Relaxed structures from a DFT study of HF adsorbed on bare WC(0001), ending in W

They can include metastable forms and reference structures, such as a clean host or a free molecule. Learned potentials proposed many of the starting structures, and made any amorphous part.

A slab (C36FHW48), relaxed in r2SCAN+rVV10 with the first 36 atoms held:
86
Lattice="10.0706 0 0 -5.0353 8.7213 0 0 0 25" pbc="T T F"
W 0 0 5
W 5.035 0 5
W 2.518 1.454 5
W 7.553 1.454 5
W 0 2.907 5
W 5.035 2.907 5
W -2.518 4.361 5
W 2.518 4.361 5
W 0 5.814 5
W 5.035 5.814 5
W -2.518 7.268 5
W 2.518 7.268 5
C 1.679 0 6.416
C 6.714 0 6.416
C -0.839 1.454 6.416
C 4.196 1.454 6.416
C 1.679 2.907 6.416
C 6.714 2.907 6.416
C -0.839 4.361 6.416
C 4.196 4.361 6.416
C -3.357 5.814 6.416
C 1.679 5.814 6.416
C -0.839 7.268 6.416
C 4.196 7.268 6.416
W 0 0 7.833
W 5.035 0 7.833
W 2.518 1.454 7.833
W 7.553 1.454 7.833
W 0 2.907 7.833
W 5.035 2.907 7.833
W -2.518 4.361 7.833
W 2.518 4.361 7.833
W 0 5.814 7.833
W 5.035 5.814 7.833
W -2.518 7.268 7.833
W 2.518 7.268 7.833
C 1.679 0.001 9.253
C 6.715 0.001 9.254
C -0.84 1.454 9.254
C 4.197 1.454 9.253
C 1.678 2.908 9.253
C 6.714 2.907 9.255
C -0.84 4.361 9.253
C 4.197 4.361 9.253
C -3.357 5.814 9.253
C 1.679 5.815 9.253
C -0.839 7.269 9.253
C 4.196 7.269 9.253
W -0.001 0.001 10.671
W 5.037 0.002 10.671
W 2.518 1.454 10.67
W 7.553 1.453 10.674
W -0.002 2.906 10.671
W 5.037 2.906 10.673
W -2.518 4.359 10.673
W 2.517 4.361 10.67
W 0 5.814 10.67
W 5.035 5.815 10.67
W -2.517 7.268 10.67
W 2.518 7.269 10.671
C 1.677 -0.001 12.102
C 6.718 0.006 12.11
C 4.196 1.451 12.103
C 9.221 1.451 12.109
C 1.676 2.905 12.103
C 6.717 2.897 12.118
C -0.84 4.357 12.103
C 4.193 4.362 12.101
C 1.676 5.813 12.102
C 6.711 5.815 12.102
C -0.839 7.268 12.102
C 4.194 7.267 12.103
W 7.562 1.438 13.498
W 2.521 1.454 13.459
W 0.007 2.907 13.458
W 5.024 2.918 13.459
W -2.523 4.375 13.459
W 2.516 4.36 13.46
W -0.003 5.812 13.458
W 5.034 5.815 13.461
W -2.518 7.268 13.46
W 2.514 7.261 13.459
W -5.029 8.719 13.458
W -0.005 8.714 13.459
H 6.937 2.479 15.577
F 7.416 1.688 15.855

A slab (C36FHW48), relaxed in r2SCAN+rVV10 with the first 36 atoms held:
86
Lattice="10.0706 0 0 -5.0353 8.7213 0 0 0 25" pbc="T T F"
W 0 0 5
W 5.035 0 5
W 2.518 1.454 5
W 7.553 1.454 5
W 0 2.907 5
W 5.035 2.907 5
W -2.518 4.361 5
W 2.518 4.361 5
W 0 5.814 5
W 5.035 5.814 5
W -2.518 7.268 5
W 2.518 7.268 5
C 1.679 0 6.416
C 6.714 0 6.416
C -0.839 1.454 6.416
C 4.196 1.454 6.416
C 1.679 2.907 6.416
C 6.714 2.907 6.416
C -0.839 4.361 6.416
C 4.196 4.361 6.416
C -3.357 5.814 6.416
C 1.679 5.814 6.416
C -0.839 7.268 6.416
C 4.196 7.268 6.416
W 0 0 7.833
W 5.035 0 7.833
W 2.518 1.454 7.833
W 7.553 1.454 7.833
W 0 2.907 7.833
W 5.035 2.907 7.833
W -2.518 4.361 7.833
W 2.518 4.361 7.833
W 0 5.814 7.833
W 5.035 5.814 7.833
W -2.518 7.268 7.833
W 2.518 7.268 7.833
C 1.679 0 9.253
C 6.714 0.001 9.253
C -0.839 1.455 9.253
C 4.197 1.454 9.253
C 1.678 2.908 9.253
C 6.714 2.909 9.254
C -0.84 4.361 9.255
C 4.197 4.361 9.253
C -3.356 5.814 9.255
C 1.679 5.815 9.253
C -0.839 7.268 9.254
C 4.197 7.268 9.253
W 0 0.001 10.669
W 5.035 0 10.671
W 2.518 1.454 10.67
W 7.553 1.455 10.671
W -0.002 2.908 10.672
W 5.037 2.908 10.671
W -2.518 4.36 10.674
W 2.518 4.361 10.669
W -0.001 5.813 10.672
W 5.037 5.813 10.672
W -2.518 7.266 10.672
W 2.518 7.268 10.67
C 1.675 0 12.101
C 6.713 0 12.103
C 4.196 1.453 12.103
C 9.229 1.453 12.103
C 1.678 2.906 12.102
C 6.717 2.912 12.109
C -0.851 4.359 12.113
C 4.196 4.359 12.103
C 1.68 5.812 12.101
C 6.718 5.804 12.113
C -0.841 7.265 12.105
C 4.195 7.267 12.102
W 0.001 0.001 13.459
W 5.036 0.001 13.462
W 7.55 1.447 13.458
W 2.517 1.452 13.46
W 0.011 2.904 13.459
W 5.031 2.901 13.458
W 2.518 4.362 13.459
W 7.549 4.355 13.498
W 0.007 5.815 13.458
W 5.027 5.822 13.459
W -2.521 7.274 13.458
W 2.517 7.267 13.46
H -1.953 5.316 15.745
F -2.432 4.505 15.881

A slab (C36FHW48), relaxed in rev-vdW-DF2 with the first 36 atoms held:
86
Lattice="10.1008 0 0 -5.0504 8.7475 0 0 0 25.075" pbc="T T F"
W 0 0 5.015
W 5.05 0 5.015
W 2.526 1.458 5.015
W 7.576 1.458 5.015
W 0 2.916 5.015
W 5.05 2.916 5.015
W -2.526 4.374 5.015
W 2.526 4.374 5.015
W 0 5.831 5.015
W 5.05 5.831 5.015
W -2.526 7.29 5.015
W 2.526 7.29 5.015
C 1.684 0 6.435
C 6.734 0 6.435
C -0.842 1.458 6.435
C 4.209 1.458 6.435
C 1.684 2.916 6.435
C 6.734 2.916 6.435
C -0.841 4.374 6.435
C 4.209 4.374 6.435
C -3.367 5.831 6.435
C 1.684 5.831 6.435
C -0.842 7.29 6.435
C 4.209 7.29 6.435
W 0 0 7.856
W 5.05 0 7.856
W 2.526 1.458 7.856
W 7.576 1.458 7.856
W 0 2.916 7.856
W 5.05 2.916 7.856
W -2.526 4.374 7.856
W 2.526 4.374 7.856
W 0 5.831 7.856
W 5.05 5.831 7.856
W -2.526 7.29 7.856
W 2.526 7.29 7.856
C 1.684 0.001 9.281
C 6.735 0.001 9.282
C -0.842 1.458 9.282
C 4.21 1.458 9.281
C 1.683 2.916 9.281
C 6.734 2.916 9.283
C -0.842 4.373 9.281
C 4.209 4.374 9.281
C -3.367 5.832 9.281
C 1.684 5.832 9.281
C -0.841 7.29 9.281
C 4.209 7.29 9.281
W -0.001 0.001 10.704
W 5.052 0.001 10.704
W 2.526 1.458 10.702
W 7.576 1.458 10.706
W -0.002 2.915 10.704
W 5.052 2.915 10.706
W -2.525 4.372 10.706
W 2.525 4.374 10.703
W 0 5.832 10.702
W 5.05 5.833 10.703
W -2.525 7.29 10.703
W 2.525 7.291 10.704
C 1.683 0 12.139
C 6.739 0.007 12.146
C 4.209 1.456 12.14
C 9.249 1.456 12.146
C 1.681 2.914 12.14
C -0.842 4.371 12.14
C 4.206 4.376 12.139
C 1.682 5.831 12.139
C 6.732 5.833 12.139
C -0.841 7.29 12.139
C 4.207 7.29 12.14
C 6.738 2.906 12.155
W 7.585 1.442 13.534
W 2.529 1.458 13.498
W 0.007 2.917 13.498
W 5.039 2.927 13.499
W -2.53 4.389 13.499
W 2.524 4.374 13.499
W -0.003 5.83 13.498
W 5.049 5.833 13.5
W -2.525 7.29 13.499
W 2.522 7.283 13.498
W -5.044 8.746 13.498
W -0.005 8.741 13.498
H 6.94 2.53 15.58
F 7.415 1.735 15.912

A slab (C36FHW48), relaxed in vdW-DF2 with the first 36 atoms held:
86
Lattice="10.3133 0 0 -5.1566 8.9315 0 0 0 25.6025" pbc="T T F"
W 0 0 5.12
W 5.156 0 5.12
W 2.579 1.489 5.12
W 7.735 1.489 5.12
W 0 2.977 5.12
W 5.156 2.977 5.12
W -2.579 4.466 5.12
W 2.579 4.466 5.12
W 0 5.954 5.12
W 5.156 5.954 5.12
W -2.579 7.443 5.12
W 2.579 7.443 5.12
C 1.719 0 6.571
C 6.876 0 6.571
C -0.859 1.489 6.571
C 4.297 1.489 6.571
C 1.719 2.977 6.571
C 6.876 2.977 6.571
C -0.859 4.466 6.571
C 4.297 4.466 6.571
C -3.438 5.954 6.571
C 1.72 5.954 6.571
C -0.859 7.443 6.571
C 4.297 7.443 6.571
W 0 0 8.022
W 5.156 0 8.022
W 2.579 1.489 8.022
W 7.735 1.489 8.022
W 0 2.977 8.022
W 5.156 2.977 8.022
W -2.579 4.466 8.022
W 2.579 4.466 8.022
W 0 5.954 8.022
W 5.156 5.954 8.022
W -2.579 7.443 8.022
W 2.579 7.443 8.022
C 1.719 0.001 9.473
C 6.876 0.001 9.475
C -0.86 1.489 9.475
C 4.298 1.489 9.474
C 1.719 2.978 9.473
C 6.876 2.977 9.476
C -0.86 4.466 9.474
C 4.298 4.466 9.474
C -3.438 5.955 9.474
C 1.719 5.955 9.474
C -0.859 7.444 9.473
C 4.297 7.444 9.474
W -0.001 0.001 10.924
W 5.158 0.002 10.924
W 2.578 1.489 10.923
W 7.735 1.488 10.928
W -0.002 2.977 10.924
W 5.158 2.976 10.925
W -2.578 4.464 10.925
W 2.578 4.466 10.923
W 0 5.955 10.922
W 5.157 5.955 10.923
W -2.578 7.444 10.923
W 2.579 7.444 10.924
C 1.718 -0.001 12.387
C 6.879 0.005 12.395
C 4.297 1.486 12.388
C 9.445 1.486 12.394
C 1.716 2.975 12.388
C 6.878 2.969 12.403
C -0.86 4.463 12.388
C 4.295 4.466 12.387
C 1.717 5.953 12.387
C 6.873 5.955 12.387
C -0.859 7.442 12.387
C 4.296 7.442 12.388
W 2.582 1.489 13.775
W 7.743 1.474 13.806
W 0.007 2.979 13.774
W 5.146 2.987 13.776
W -2.582 4.479 13.776
W 2.577 4.466 13.776
W -0.003 5.952 13.775
W 5.156 5.955 13.777
W -2.578 7.443 13.776
W 2.576 7.436 13.775
W -5.151 8.929 13.774
W -0.005 8.926 13.775
H 7.113 2.534 16.132
F 7.593 1.732 16.362

A slab (C36FHW48), relaxed in RPBE with the first 36 atoms held:
86
Lattice="10.1612 0 0 -5.0806 8.7998 0 0 0 25.225" pbc="T T F"
W 0 0 5.045
W 5.08 0 5.045
W 2.541 1.467 5.045
W 7.621 1.467 5.045
W 0 2.933 5.045
W 5.08 2.933 5.045
W -2.541 4.4 5.045
W 2.541 4.4 5.045
W 0 5.866 5.045
W 5.08 5.866 5.045
W -2.541 7.333 5.045
W 2.541 7.333 5.045
C 1.694 0 6.474
C 6.774 0 6.474
C -0.847 1.467 6.474
C 4.234 1.467 6.474
C 1.694 2.933 6.474
C 6.774 2.933 6.474
C -0.847 4.4 6.474
C 4.234 4.4 6.474
C -3.387 5.866 6.474
C 1.694 5.866 6.474
C -0.847 7.333 6.474
C 4.234 7.333 6.474
W 0 0 7.904
W 5.08 0 7.904
W 2.541 1.467 7.904
W 7.621 1.467 7.904
W 0 2.933 7.904
W 5.08 2.933 7.904
W -2.541 4.4 7.904
W 2.541 4.4 7.904
W 0 5.866 7.904
W 5.08 5.866 7.904
W -2.541 7.333 7.904
W 2.541 7.333 7.904
C 1.694 0.001 9.335
C 6.775 0.001 9.336
C -0.848 1.467 9.336
C 4.235 1.467 9.336
C 1.693 2.934 9.335
C 6.775 2.933 9.338
C -0.847 4.4 9.336
C 4.234 4.4 9.336
C -3.387 5.867 9.336
C 1.694 5.867 9.335
C -0.846 7.334 9.335
C 4.234 7.334 9.336
W -0.001 0 10.765
W 5.082 0.001 10.765
W 2.541 1.467 10.764
W 7.621 1.466 10.769
W -0.002 2.933 10.765
W 5.082 2.933 10.767
W -2.54 4.399 10.767
W 2.54 4.4 10.764
W 0 5.867 10.764
W 5.08 5.867 10.765
W -2.54 7.334 10.764
W 2.541 7.334 10.765
C 1.693 -0.001 12.211
C 6.777 0.003 12.217
C 4.233 1.464 12.211
C 9.308 1.464 12.217
C 1.691 2.931 12.211
C 6.777 2.925 12.225
C -0.847 4.398 12.211
C 4.231 4.401 12.21
C 1.692 5.865 12.211
C 6.772 5.867 12.21
C -0.847 7.333 12.211
C 4.233 7.332 12.211
W 2.543 1.467 13.574
W 7.628 1.454 13.603
W 0.005 2.934 13.574
W 5.07 2.941 13.575
W -2.543 4.412 13.575
W 2.539 4.399 13.575
W -0.003 5.865 13.574
W 5.08 5.867 13.576
W -2.54 7.333 13.575
W 2.538 7.328 13.574
W -5.076 8.798 13.574
W -0.004 8.795 13.575
H 6.986 2.529 15.811
F 7.439 1.778 16.211
